Computed properties of Ta3NbSi2 (Cmcm)

Ta3NbSi2 was built from Ti2Si (I4/mcm; itself a constructed crystal) by replacing 25% of the Ti by Nb in an ordered pattern, then rearranging the Nb and Ti atoms into a pattern of space group Cmcm, then replacing Ti by Ta.

VASP relaxed the cell in r2SCAN, with PBE PAW potentials (Si, Nb_sv, Ta_pv), a 450 eV cutoff, Gaussian smearing of 0.1 eV. That geometry also served for the hybrid HSE12s (VASP). A copy was also relaxed with PBEsol (VASP) and the machine-learned potential PET-OMAD-S.

Computing times, on virtual CPUs of a shared Intel Xeon server
Method | k-points | One run
r2SCAN (VASP) | 7×7×4 | not given
r2SCAN (GPAW) | 7×7×4 | 7 min on 8 CPUs
PBEsol (VASP) | 7×7×4 | not given
HSE12s (VASP) | 6×6×4 | not given
PET-OMAD-S | n/a | under 1 s on 1 CPU
One run is the wall time to compute the 12-atom cell from scratch, at fixed geometry with those k-points, plus any analysis of its bands, orbitals and charges, which differs between methods.

HSE12s tends to make a metal's bands too wide and its moments too large, so a GGA is often nearer to measurement. HSE12s is a refit of the screened hybrid HSE06, with more exact exchange of half the range. The density of states is a broadened average over interpolated bands, and can be 20% or more from the value at the Fermi level itself.

Method | Formation energy (eV/atom) | Volume per atom (Å³) | Bulk modulus (GPa) | Density of states within 0.4 eV of E_F (states/eV per atom)
r2SCAN | −0.608 | 16.10 | n/a | 0.57
HSE12s | n/a | n/a | n/a | 0.45
PBEsol | −0.608 | 15.87 | n/a | 0.62
PET-OMAD-S | −0.607 | 15.86 | 183 | n/a

It has no band gap in r2SCAN, and the states at the Fermi level are mainly Ta d and Nb d. It has none in HSE12s either.

At 0 K, PET-OMAD-S finds no imaginary vibration in a supercell of 48 atoms.

The crystal is orthorhombic (Cmcm). Its primitive cell in extended XYZ format, in Å:
12
Lattice="0 0 -5.0704 3.0888 -3.0854 2.5352 -6.1673 -6.1742 0" pbc="T T T"
Si -6.161 -6.168 -1.267
Si -3.077 -3.08 -3.803
Si -6.161 -6.168 -3.803
Si -3.077 -3.08 -1.267
Ta -2.064 -5.157 0
Ta 1.018 -2.068 -2.535
Ta -4.083 -7.178 0
Ta -1.001 -4.09 -2.535
Ta -0.991 -2.08 0
Ta -2.074 -7.166 -2.535
Nb -4.094 -5.148 -2.535
Nb 1.029 -4.098 0